Relaxed structures from a DFT study of atomic Al adsorbed on W(110)

They can include metastable forms and reference structures, such as a clean host or a free molecule. Learned potentials proposed many of the starting structures, and made any amorphous part.

A slab (AlW64), relaxed in rev-vdW-DF2 with the first 32 atoms held:
65
Lattice="10.9878 0 0 -3.6626 10.3594 0 0 0 22.5" pbc="T T F"
W 0 0 6
W 2.747 0 6
W 5.494 0 6
W 8.241 0 6
W -0.916 2.59 6
W 1.831 2.59 6
W 4.578 2.59 6
W 7.325 2.59 6
W -1.831 5.18 6
W 0.916 5.18 6
W 3.663 5.18 6
W 6.41 5.18 6
W -2.747 7.769 6
W 0 7.769 6
W 2.747 7.769 6
W 5.494 7.769 6
W 0.916 1.295 8.243
W 3.663 1.295 8.243
W 6.41 1.295 8.243
W 9.156 1.295 8.243
W 0 3.885 8.243
W 2.747 3.885 8.243
W 5.494 3.885 8.243
W 8.241 3.885 8.243
W -0.916 6.475 8.243
W 1.831 6.475 8.243
W 4.578 6.475 8.243
W 7.325 6.475 8.243
W -1.831 9.064 8.243
W 0.916 9.064 8.243
W 3.663 9.064 8.243
W 6.41 9.064 8.243
W 2.746 0.001 10.489
W 5.49 0.006 10.491
W 8.24 0 10.493
W 1.831 2.586 10.489
W 4.568 2.597 10.496
W 7.318 2.591 10.491
W 10.065 2.581 10.472
W 0.915 5.18 10.484
W 3.666 5.181 10.489
W 6.409 5.18 10.489
W 9.152 5.179 10.489
W -2.738 7.763 10.496
W -0.001 7.774 10.489
W 2.753 7.779 10.472
W 5.5 7.769 10.491
W -3.66 10.354 10.491
W 9.153 1.292 12.647
W -0.04 3.831 12.649
W 1.868 6.53 12.649
W 3.664 9.069 12.647
W 0.925 1.275 12.658
W 3.658 1.306 12.661
W 6.406 1.297 12.662
W 2.725 3.9 12.714
W 5.482 3.885 12.661
W 8.217 3.889 12.658
W -0.896 6.46 12.715
W 4.6 6.472 12.658
W 7.335 6.476 12.661
W -1.829 9.055 12.661
W 0.904 9.086 12.658
W 6.41 9.064 12.662
Al 0.914 5.181 14.629
